Relaxed structures from a DFT study of CH2CC adsorbed on Rh(211)

They can include metastable forms and reference structures, such as a clean host or a free molecule. Learned potentials proposed many of the starting structures, and made any amorphous part.

A slab (C3H2Rh72), relaxed in rev-vdW-DF2 with the first 36 atoms held:
77
Lattice="10.4379 0 0 -2.0876 10.227 0 0 0 25" pbc="T T F"
Rh 9.394 0.852 6
Rh 7.307 2.557 6
Rh 5.219 4.261 6
Rh 3.131 5.966 6
Rh 1.044 7.67 6
Rh -1.044 9.375 6
Rh 3.479 0 6.778
Rh 1.392 1.704 6.778
Rh -0.696 3.409 6.778
Rh 7.654 5.114 6.778
Rh 5.567 6.818 6.778
Rh 3.479 8.523 6.778
Rh 5.915 0.852 7.556
Rh 3.827 2.557 7.556
Rh 1.74 4.261 7.556
Rh -0.348 5.966 7.556
Rh 8.002 7.67 7.556
Rh 5.915 9.375 7.556
Rh 0 0 8.334
Rh 8.35 1.704 8.334
Rh 6.263 3.409 8.334
Rh 4.175 5.114 8.334
Rh 2.088 6.818 8.334
Rh 0 8.523 8.334
Rh 2.436 0.852 9.112
Rh 0.348 2.557 9.112
Rh 8.698 4.261 9.112
Rh 6.611 5.966 9.112
Rh 4.523 7.67 9.112
Rh 2.436 9.375 9.112
Rh 6.959 0 9.89
Rh 4.871 1.704 9.89
Rh 2.783 3.409 9.89
Rh 0.696 5.114 9.89
Rh -1.392 6.818 9.89
Rh 6.959 8.523 9.89
Rh 9.39 0.829 10.636
Rh 7.296 2.546 10.638
Rh 5.194 4.256 10.626
Rh 1.041 7.668 10.643
Rh 3.114 5.956 10.655
Rh -1.051 9.355 10.654
Rh 1.375 1.677 11.399
Rh 9.719 3.384 11.416
Rh 7.64 5.091 11.409
Rh 5.545 6.796 11.398
Rh 3.464 8.505 11.402
Rh 1.378 10.208 11.405
Rh 5.906 0.845 12.179
Rh 3.835 2.557 12.179
Rh 1.738 4.264 12.181
Rh -0.349 5.959 12.177
Rh 8.004 7.669 12.182
Rh 5.917 9.383 12.186
Rh 8.372 1.671 13.048
Rh 6.231 3.445 13.023
Rh 4.171 5.111 13.023
Rh 2.084 6.82 13.044
Rh 0.003 8.522 13.046
Rh 8.347 10.221 13.021
Rh 2.425 0.838 13.697
Rh 0.393 2.541 13.712
Rh 6.589 6.001 13.707
Rh 4.512 7.662 13.691
Rh 2.416 9.357 13.706
Rh 8.67 4.229 13.858
Rh 2.769 3.359 14.42
Rh 0.658 5.06 14.413
Rh 9.008 6.769 14.412
Rh 6.929 8.481 14.423
Rh 4.874 1.706 14.486
C 7.444 2.769 14.472
Rh 4.862 10.142 14.522
C 6.727 1.903 15.342
C 7.187 1.027 16.361
H 8.23 1.103 16.689
H 6.485 0.62 17.093

A slab (C3H2Rh72), relaxed in rev-vdW-DF2 with the first 36 atoms held:
77
Lattice="10.4379 0 0 -2.0876 10.227 0 0 0 25" pbc="T T F"
Rh 9.394 0.852 6
Rh 7.307 2.557 6
Rh 5.219 4.261 6
Rh 3.131 5.966 6
Rh 1.044 7.67 6
Rh -1.044 9.375 6
Rh 3.479 0 6.778
Rh 1.392 1.704 6.778
Rh -0.696 3.409 6.778
Rh 7.654 5.114 6.778
Rh 5.567 6.818 6.778
Rh 3.479 8.523 6.778
Rh 5.915 0.852 7.556
Rh 3.827 2.557 7.556
Rh 1.74 4.261 7.556
Rh -0.348 5.966 7.556
Rh 8.002 7.67 7.556
Rh 5.915 9.375 7.556
Rh 0 0 8.334
Rh 8.35 1.704 8.334
Rh 6.263 3.409 8.334
Rh 4.175 5.114 8.334
Rh 2.088 6.818 8.334
Rh 0 8.523 8.334
Rh 2.436 0.852 9.112
Rh 0.348 2.557 9.112
Rh 8.698 4.261 9.112
Rh 6.611 5.966 9.112
Rh 4.523 7.67 9.112
Rh 2.436 9.375 9.112
Rh 6.959 0 9.89
Rh 4.871 1.704 9.89
Rh 2.783 3.409 9.89
Rh 0.696 5.114 9.89
Rh -1.392 6.818 9.89
Rh 6.959 8.523 9.89
Rh 3.117 5.953 10.65
Rh 1.035 7.663 10.646
Rh 9.381 0.844 10.651
Rh 7.294 2.551 10.65
Rh 5.21 4.247 10.665
Rh -1.054 9.361 10.651
Rh 1.369 1.684 11.393
Rh 9.707 3.388 11.423
Rh 7.639 5.091 11.404
Rh 5.547 6.795 11.386
Rh 3.455 8.498 11.399
Rh 1.369 10.204 11.4
Rh 5.901 0.834 12.152
Rh 3.827 2.552 12.183
Rh 1.737 4.258 12.175
Rh -0.358 5.948 12.186
Rh 8.006 7.675 12.169
Rh 5.91 9.366 12.171
Rh 10.428 0.003 13.029
Rh 4.163 5.103 13.024
Rh 2.082 6.816 13.035
Rh -0.002 8.526 13.031
Rh 8.361 1.701 13.056
Rh 6.249 3.467 13.121
Rh 2.406 0.83 13.685
Rh 0.374 2.549 13.706
Rh 6.59 6.035 13.686
Rh 4.5 7.633 13.684
Rh 2.413 9.343 13.7
Rh 8.737 4.3 13.874
Rh 2.76 3.346 14.418
Rh 0.718 5.089 14.426
Rh 9.034 6.851 14.415
Rh 6.914 8.5 14.413
Rh 4.839 1.641 14.454
Rh 4.838 10.145 14.451
C 6.934 1.896 14.625
C 7.206 3.208 14.951
C 7.874 4.052 15.86
H 7.409 4.988 16.179
H 8.525 3.577 16.604

A slab (C3H2Rh72), relaxed in rev-vdW-DF2 with the first 36 atoms held:
77
Lattice="10.4379 0 0 -2.0876 10.227 0 0 0 25" pbc="T T F"
Rh 9.394 0.852 6
Rh 7.307 2.557 6
Rh 5.219 4.261 6
Rh 3.131 5.966 6
Rh 1.044 7.67 6
Rh -1.044 9.375 6
Rh 3.479 0 6.778
Rh 1.392 1.704 6.778
Rh -0.696 3.409 6.778
Rh 7.654 5.114 6.778
Rh 5.567 6.818 6.778
Rh 3.479 8.523 6.778
Rh 5.915 0.852 7.556
Rh 3.827 2.557 7.556
Rh 1.74 4.261 7.556
Rh -0.348 5.966 7.556
Rh 8.002 7.67 7.556
Rh 5.915 9.375 7.556
Rh 0 0 8.334
Rh 8.35 1.704 8.334
Rh 6.263 3.409 8.334
Rh 4.175 5.114 8.334
Rh 2.088 6.818 8.334
Rh 0 8.523 8.334
Rh 2.436 0.852 9.112
Rh 0.348 2.557 9.112
Rh 8.698 4.261 9.112
Rh 6.611 5.966 9.112
Rh 4.523 7.67 9.112
Rh 2.436 9.375 9.112
Rh 6.959 0 9.89
Rh 4.871 1.704 9.89
Rh 2.783 3.409 9.89
Rh 0.696 5.114 9.89
Rh -1.392 6.818 9.89
Rh 6.959 8.523 9.89
Rh 9.385 0.845 10.646
Rh -1.059 9.363 10.65
Rh 7.296 2.543 10.651
Rh 5.205 4.253 10.651
Rh 3.119 5.96 10.65
Rh 1.034 7.656 10.665
Rh 1.367 1.68 11.4
Rh 9.719 3.386 11.4
Rh 7.632 5.093 11.393
Rh 5.532 6.798 11.423
Rh 3.464 8.501 11.404
Rh 1.372 10.205 11.386
Rh 5.919 0.857 12.169
Rh 3.822 2.548 12.171
Rh 1.725 4.243 12.152
Rh -0.348 5.961 12.183
Rh 8 7.668 12.175
Rh 5.904 9.357 12.186
Rh 8.348 1.708 13.031
Rh 6.253 3.413 13.028
Rh -0.013 8.512 13.024
Rh 8.344 10.225 13.035
Rh 4.186 5.11 13.056
Rh 2.074 6.875 13.121
Rh 2.412 0.815 13.684
Rh 0.325 2.525 13.7
Rh 8.669 4.24 13.685
Rh 6.637 5.959 13.706
Rh 2.414 9.444 13.686
Rh 4.56 7.709 13.875
Rh 6.946 0.034 14.415
Rh 4.826 1.683 14.413
Rh 9.023 6.756 14.418
Rh 6.98 8.498 14.426
Rh 2.751 3.327 14.451
Rh 0.663 5.051 14.454
C 2.76 5.305 14.625
C 3.029 6.618 14.95
C 3.694 7.464 15.859
H 3.226 8.401 16.175
H 4.345 6.993 16.605
